Relaxed structures: ScMn6Al2Ge4

In ScMn6Al2Ge4, the spins of the Mn atoms were started parallel, alternating in sign from one plane of Mn to the next, or absent. Indices refer to the conventional cell of the ordered crystal (P-6m2). The atoms, the lattice and the sizes of the moments relaxed in each state.

ScMn6Al2Ge4 (P-6m2), spins ferromagnetic, relaxed in PBEsol (VASP):
{"group": "P-6m2", "cell": {"a": 4.982, "c": 8.157}, "sites": [["Al", "1c", "1/3", "2/3", 0], ["Al", "1d", "1/3", "2/3", 0.5], ["Ge", "1e", "2/3", "1/3", 0], ["Ge", "1f", "2/3", "1/3", 0.5], ["Ge", "2g", 0, 0, 0.3388], ["Mn", "6n", 0.5001, 0.0002, 0.248], ["Sc", "1a", 0, 0, 0]]}

ScMn6Al2Ge4 (P-6m2), spins alternating (0001) planes, relaxed in PBEsol (VASP):
{"group": "P-6m2", "cell": {"a": 4.974, "c": 8.133}, "sites": [["Al", "1c", "1/3", "2/3", 0], ["Al", "1d", "1/3", "2/3", 0.5], ["Ge", "1e", "2/3", "1/3", 0], ["Ge", "1f", "2/3", "1/3", 0.5], ["Ge", "2g", 0, 0, 0.1599], ["Mn", "6n", 0.5003, 0.0007, 0.2522], ["Sc", "1b", 0, 0, 0.5]]}

ScMn6Al2Ge4 (started in P-6m2), spins alternating (10-11) planes, relaxed in PBEsol (VASP):
{"group": "Amm2", "cell": {"a": 8.204, "b": 5.001, "c": 8.439}, "sites": [["Al", "2a", 0, 0, 0.6674], ["Al", "2b", 0.5, 0, 0.6698], ["Ge", "2a", 0, 0, 0.3344], ["Ge", "2b", 0.5, 0, 0.3332], ["Ge", "4c", 0.3411, 0, 0.9982], ["Mn", "4c", 0.2479, 0, 0.5014], ["Mn", "8f", 0.2474, 0.2486, 0.2489], ["Sc", "2a", 0, 0, 0]]}

ScMn6Al2Ge4 (P-6m2), no spin, relaxed in PBEsol (VASP):
{"group": "P-6m2", "cell": {"a": 4.882, "c": 8.216}, "sites": [["Al", "1c", "1/3", "2/3", 0], ["Al", "1d", "1/3", "2/3", 0.5], ["Ge", "1e", "2/3", "1/3", 0], ["Ge", "1f", "2/3", "1/3", 0.5], ["Ge", "2g", 0, 0, 0.3424], ["Mn", "6n", 0.0004, 0.5002, 0.2472], ["Sc", "1a", 0, 0, 0]]}
